Relaxed surfaces of MgSe (P63/mmc)

Miller indices refer to the conventional cell with roughly a = 3.9 Å, c = 6.3 Å. A slab's termination, or an adsorbate's site, needn't be the most stable one. Unless it was free, the lattice is the bulk crystal's, which may come from another functional.

A (11-24) slab (18 Mg and 18 Se atoms), relaxed in r2SCAN:
36
Lattice="6.6629 0 0 0 10.017 0 0 0 24.1737" pbc="T T F"
Se 2.403 1.105 7.067
Se 4.26 6.114 7.067
Mg 3.219 3.571 7.411
Mg 3.444 8.579 7.411
Se 1.026 4.544 8.338
Se 5.637 9.553 8.338
Mg 0.279 1.862 8.438
Mg 6.384 6.87 8.438
Mg 3.402 0.649 9.574
Se 4.536 3.091 9.597
Mg 3.261 5.658 9.574
Se 2.127 8.1 9.597
Mg 0.055 4.105 10.822
Mg 6.608 9.114 10.822
Se 1.145 1.599 10.9
Se 5.518 6.607 10.9
Se 4.435 0.126 12.087
Mg 3.331 2.631 12.087
Se 2.228 5.135 12.087
Mg 3.331 7.639 12.087
Se 5.518 3.662 13.274
Se 1.145 8.671 13.274
Mg 6.608 1.156 13.352
Mg 0.055 6.164 13.352
Se 2.127 2.17 14.576
Mg 3.261 4.612 14.6
Se 4.536 7.178 14.576
Mg 3.402 9.62 14.6
Mg 6.384 3.399 15.736
Mg 0.279 8.408 15.736
Se 5.637 0.717 15.835
Se 1.026 5.725 15.835
Mg 3.444 1.69 16.763
Mg 3.219 6.699 16.763
Se 4.26 4.156 17.107
Se 2.403 9.164 17.107

A (10-12) slab (14 Mg and 14 Se atoms), relaxed in r2SCAN:
28
Lattice="3.8468 0 0 0 9.2489 0 0 0 28.9536" pbc="T T F"
Se 1.923 0.221 7.161
Mg 0 1.935 7.618
Se 1.923 4.172 7.771
Mg 1.923 6.833 7.817
Se 0 7.158 9.509
Mg 0 4.415 9.727
Mg 1.923 9.178 9.82
Se 0 1.774 10.286
Se 1.923 4.752 11.763
Mg 1.923 2.063 12.197
Mg 0 6.619 12.191
Se 1.923 8.581 12.531
Se 0 2.362 14.097
Mg 1.923 4.273 14.477
Mg 0 8.898 14.477
Se 0 6.185 14.857
Se 1.923 9.215 16.423
Mg 0 1.928 16.763
Mg 1.923 6.484 16.756
Se 1.923 3.795 17.19
Se 0 6.773 18.668
Mg 1.923 8.618 19.133
Mg 0 4.132 19.227
Se 0 1.389 19.445
Mg 1.923 1.714 21.136
Se 1.923 4.375 21.183
Mg 0 6.611 21.335
Se 1.923 8.325 21.792

A (10-11) slab (20 Mg and 20 Se atoms), relaxed in r2SCAN:
40
Lattice="7.4797 0 0 -1.9784 7.435 0 0 0 29.1026" pbc="T T F"
Mg 5.302 7.349 7.875
Se 4.03 3.05 8.294
Se 2.985 6.755 8.314
Mg 1.796 4.355 8.735
Se 0.376 2.134 8.799
Se -0.471 5.819 8.788
Mg 2.731 0.835 8.888
Mg 5.431 1.588 10.043
Mg 4.496 5.025 10.027
Se 2.121 4.538 11.378
Se 3.152 0.845 11.453
Mg 0.747 2.166 11.601
Mg -0.239 5.933 11.563
Se 5.9 3.571 11.83
Se 4.881 7.26 11.765
Mg 3.52 2.947 13.102
Mg 2.553 6.627 13.068
Se 1.139 2.297 14.31
Se 0.161 6.011 14.305
Mg 5.286 7.376 14.508
Mg 6.272 3.661 14.594
Se 4.918 1.305 14.792
Se 3.917 5.026 14.798
Mg 2.537 0.655 16.001
Mg 1.525 4.41 16.035
Se 0.156 0.031 17.273
Se -0.803 3.777 17.338
Mg 5.309 1.436 17.502
Mg 4.317 5.104 17.539
Se 2.904 2.757 17.65
Se 1.957 6.499 17.724
Mg 0.625 2.014 19.059
Mg -0.418 6.012 19.076
Mg 3.325 2.767 20.215
Se 5.68 1.468 20.304
Se 4.549 5.218 20.315
Mg 2.282 6.682 20.367
Se 2.027 0.552 20.809
Se 1.093 4.282 20.788
Mg 6.256 3.688 21.228

A (10-10) slab (10 Mg and 10 Se atoms), relaxed in r2SCAN:
20
Lattice="3.8468 0 0 0 6.4147 0 0 0 29.8668" pbc="T T F"
Se 0 4.811 7.17
Mg 1.923 3.371 8.328
Mg 1.923 6.251 8.328
Se 0 1.604 9.248
Se 1.923 4.811 10.594
Mg 0 0.007 11.596
Mg 0 3.201 11.596
Se 1.923 1.604 12.681
Se 0 4.811 13.848
Mg 1.923 0 14.933
Mg 1.923 3.207 14.933
Se 0 1.604 16.019
Se 1.923 4.811 17.185
Mg 0 3.214 18.271
Mg 0 6.408 18.271
Se 1.923 1.604 19.273
Se 0 4.811 20.619
Mg 1.923 0.164 21.539
Mg 1.923 3.044 21.539
Se 0 1.604 22.697

A (20-23) slab (32 Mg and 32 Se atoms), relaxed in r2SCAN with the first 26 atoms held:
64
Lattice="7.6937 0 0 1.9234 16.2629 0 0 0 24.8324" pbc="T T F"
Mg 1.923 9.638 10.445
Mg 5.77 9.638 10.445
Se 3.847 11.585 10.555
Se 7.694 11.585 10.555
Mg 3.847 5.06 11.102
Mg 7.694 5.06 11.102
Se 1.923 14.798 11.65
Se 5.77 14.798 11.65
Mg 1.923 0.483 11.759
Mg 5.77 0.483 11.759
Se 3.847 2.43 11.869
Se 7.694 2.43 11.869
Mg 1.923 12.168 12.416
Mg 5.77 12.168 12.416
Se 1.923 5.643 12.964
Se 5.77 5.643 12.964
Mg 3.847 7.591 13.073
Mg 7.694 7.591 13.073
Se 1.923 9.538 13.183
Se 5.77 9.538 13.183
Mg 1.923 3.013 13.73
Mg 5.77 3.013 13.73
Se 3.847 12.751 14.278
Se 7.694 12.751 14.278
Mg 1.923 14.698 14.387
Mg 5.77 14.698 14.387
Se 5.772 9.413 7.706
Se 1.924 9.613 7.736
Se 5.765 13.287 7.733
Mg 1.919 15.899 7.823
Mg 3.968 11.287 7.934
Mg 7.573 11.291 7.934
Se 1.917 13.472 7.866
Mg 1.925 7.183 8.696
Mg 5.769 7.096 8.753
Se 1.954 0.746 8.901
Se 5.74 0.749 8.906
Se 5.77 4.53 9.111
Se 1.923 4.567 9.096
Mg 3.838 2.578 9.177
Mg 7.701 2.551 9.273
Mg 3.99 14.061 9.583
Mg 7.543 14.064 9.581
Se 3.836 7.648 10.396
Se 7.705 7.645 10.396
Se 1.934 0.425 14.436
Se 5.759 0.429 14.437
Mg 3.704 10.275 15.25
Mg 7.845 10.272 15.252
Mg 5.763 5.523 15.56
Se 3.847 3.507 15.737
Se 7.694 3.543 15.722
Mg 1.932 5.495 15.656
Se 3.817 7.328 15.931
Se 7.724 7.324 15.927
Mg 3.845 0.891 16.137
Mg 7.694 0.978 16.079
Mg 3.725 13.049 16.898
Mg 7.814 13.045 16.898
Mg 5.774 8.437 17.01
Se 5.776 10.864 16.966
Se 1.929 11.049 17.099
Se 5.77 14.724 17.096
Se 1.921 14.923 17.126

A (21-30) slab (18 Mg and 18 Se atoms), relaxed in r2SCAN:
36
Lattice="6.4147 0 0 0 10.1778 0 0 0 25.2329" pbc="T T F"
Se 4.811 9.244 7.157
Se 1.604 5.399 7.707
Mg 3.215 7.401 8.042
Mg 6.408 7.401 8.042
Se 4.811 2.776 8.19
Mg 3.368 0.715 8.931
Mg 6.254 0.715 8.931
Se 1.604 8.927 9.374
Mg 0.004 4.278 9.697
Mg 3.203 4.278 9.697
Se 4.811 6.471 9.852
Se 1.604 2.205 10.345
Se 4.811 10.128 11.065
Se 1.604 5.823 11.647
Mg 0.016 8.003 11.599
Mg 3.192 8.003 11.599
Se 4.811 3.57 12.084
Mg 0 1.454 12.616
Mg 3.207 1.454 12.616
Se 1.604 9.515 13.149
Mg 3.223 5.082 13.634
Mg 6.399 5.082 13.634
Se 4.811 7.263 13.586
Se 1.604 2.958 14.168
Se 4.811 0.703 14.888
Se 1.604 6.615 15.381
Mg 3.212 8.808 15.536
Mg 6.41 8.808 15.536
Se 4.811 4.159 15.859
Mg 0.16 2.193 16.302
Mg 3.047 2.193 16.302
Se 1.604 0.132 17.043
Mg 0.007 5.685 17.191
Mg 3.2 5.685 17.191
Se 4.811 7.687 17.526
Se 1.604 3.841 18.076
